Relaxed structures: GeSbTe3

Sheets with different numbers of (0001) layers were taken from layered GeSbTe3, stacked as in the bulk. Indices refer to the conventional cell of the ordered crystal (R-3). Each sheet stands free in vacuum, and its atoms and in-plane lattice relaxed.

GeSbTe3 (R-3), relaxed in HSE06+D3 (VASP):
{"group": "R-3", "cell": {"a": 7.237, "c": 21.628}, "sites": [["Ge", "6c", 0, 0, 0.0555], ["Sb", "6c", 0, 0, 0.3332], ["Te", "18f", 0.002, 0.6593, 0.9093]]}

GeSbTe3 (R-3), relaxed in r2SCAN+D3(BJ) (our DFT code):
{"group": "R-3", "cell": {"a": 7.266, "c": 21.464}, "sites": [["Ge", "6c", 0, 0, 0.056], ["Sb", "6c", 0, 0, 0.3336], ["Te", "18f", 0.0021, 0.6604, 0.9081]]}

GeSbTe3 (R-3), relaxed in r2SCAN+D3(BJ)-ATM (our DFT code):
{"group": "R-3", "cell": {"a": 7.274, "c": 21.593}, "sites": [["Ge", "6c", 0, 0, 0.0556], ["Sb", "6c", 0, 0, 0.3336], ["Te", "18f", 0.002, 0.3415, 0.9086]]}

A sheet of GeSbTe3 (R-3), 1 layer, relaxed in HSE06+D3 (VASP):
10
Lattice="7.2224 0 0 -3.6112 6.2548 0 0 0 17.0243" pbc="T T F"
Te 2.467 0 6.542
Te -1.233 2.136 6.542
Te 2.378 4.119 6.542
Ge 0 0 7.311
Sb 3.611 2.085 8.512
Sb 0 4.17 8.512
Ge 0 0 9.713
Te 4.756 0 10.483
Te 1.233 2.136 10.483
Te -2.378 4.119 10.483

A sheet of GeSbTe3 (R-3), 1 layer, relaxed in rVV10 (our DFT code):
10
Lattice="7.3573 0 0 -3.6787 6.3716 0 0 0 17.0243" pbc="T T F"
Te 2.52 0 6.487
Te -1.26 2.183 6.487
Te 2.418 4.189 6.487
Ge 0 0 7.282
Sb 3.679 2.124 8.512
Sb 0 4.248 8.512
Ge 0 0 9.742
Te 4.837 0 10.537
Te 1.26 2.183 10.537
Te -2.418 4.189 10.537

A sheet of GeSbTe3 (R-3), 1 layer, relaxed in r2SCAN+D3(BJ) (our DFT code):
10
Lattice="7.2462 0 0 -3.6231 6.2754 0 0 0 17.0243" pbc="T T F"
Te 2.466 0 6.531
Te -1.233 2.136 6.531
Te 2.39 4.14 6.531
Ge 0 0 7.312
Sb 3.623 2.092 8.512
Sb 0 4.184 8.512
Ge 0 0 9.712
Te 4.78 0 10.494
Te 1.233 2.136 10.494
Te -2.39 4.14 10.494

A sheet of GeSbTe3 (R-3), 1 layer, relaxed in r2SCAN+D3(BJ)-ATM (our DFT code):
10
Lattice="7.2501 0 0 -3.625 6.2788 0 0 0 17.0243" pbc="T T F"
Te 2.467 0 6.532
Te -1.233 2.136 6.532
Te 2.392 4.143 6.532
Ge 0 0 7.312
Sb 3.625 2.093 8.512
Sb 0 4.186 8.512
Ge 0 0 9.712
Te 4.783 0 10.492
Te 1.233 2.136 10.492
Te -2.392 4.143 10.492

A sheet of GeSbTe3 (R-3), 2 layers, relaxed in HSE06+D3 (VASP):
20
Lattice="7.2294 0 0 -3.6147 6.2608 0 0 0 24.0597" pbc="T T F"
Te -1.227 2.141 6.447
Te 2.374 4.128 6.447
Te -1.147 6.253 6.447
Ge 0 0 7.219
Sb 3.615 2.087 8.41
Sb 0 4.174 8.403
Ge 0 0 9.621
Te 4.758 0.009 10.379
Te 1.243 2.136 10.379
Te 4.843 4.116 10.379
Te -1.143 2.078 13.68
Te 2.386 4.232 13.68
Te -1.243 6.212 13.68
Ge 3.615 2.087 14.439
Sb 0 0 15.65
Sb 0 4.174 15.656
Ge 3.615 2.087 16.841
Te 1.147 2.095 17.613
Te -2.374 4.22 17.613
Te 1.227 6.207 17.613

A sheet of GeSbTe3 (R-3), 2 layers, relaxed in rVV10 (our DFT code):
20
Lattice="7.3888 0 0 -3.6944 6.3989 0 0 0 24.0597" pbc="T T F"
Te -1.263 2.193 6.455
Te 2.427 4.208 6.455
Te -1.163 6.397 6.455
Ge 0 0 7.238
Sb 3.694 2.133 8.464
Sb 0 4.266 8.47
Ge 0 0 9.699
Te 4.861 0.004 10.496
Te 1.268 2.187 10.496
Te 4.955 4.207 10.496
Te -1.166 2.129 13.563
Te 2.434 4.324 13.563
Te -1.268 6.345 13.563
Ge 3.694 2.133 14.361
Sb 0 0 15.595
Sb 0 4.266 15.59
Ge 3.694 2.133 16.822
Te 1.163 2.135 17.604
Te -2.427 4.324 17.604
Te 1.264 6.339 17.604

A sheet of GeSbTe3 (R-3), 2 layers, relaxed in r2SCAN+D3(BJ) (our DFT code):
20
Lattice="7.2543 0 0 -3.6271 6.2824 0 0 0 24.0597" pbc="T T F"
Te -1.227 2.139 6.457
Te 2.388 4.15 6.457
Te -1.161 6.276 6.457
Ge 0 0 7.246
Sb 3.627 2.094 8.424
Sb 0 4.188 8.427
Ge 0 0 9.647
Te 4.78 0.009 10.413
Te 1.245 2.138 10.413
Te 4.856 4.136 10.413
Te -1.153 2.085 13.647
Te 2.398 4.241 13.647
Te -1.245 6.238 13.647
Ge 3.627 2.094 14.413
Sb 0 0 15.635
Sb 0 4.188 15.633
Ge 3.627 2.094 16.814
Te 1.161 2.101 17.602
Te -2.388 4.227 17.602
Te 1.227 6.237 17.602

A sheet of GeSbTe3 (R-3), 2 layers, relaxed in r2SCAN+D3(BJ)-ATM (our DFT code):
20
Lattice="7.2613 0 0 -3.6307 6.2885 0 0 0 24.0597" pbc="T T F"
Te -1.228 2.14 6.443
Te 2.391 4.155 6.443
Te -1.163 6.281 6.443
Ge 0 0 7.23
Sb 3.631 2.096 8.409
Sb 0 4.192 8.412
Ge 0 0 9.632
Te 4.786 0.009 10.397
Te 1.245 2.139 10.397
Te 4.86 4.141 10.397
Te -1.156 2.087 13.663
Te 2.401 4.244 13.663
Te -1.245 6.246 13.663
Ge 3.631 2.096 14.428
Sb 0 4.192 15.648
Sb 0 0 15.651
Ge 3.631 2.096 16.83
Te 1.163 2.103 17.616
Te -2.391 4.23 17.616
Te 1.228 6.244 17.616
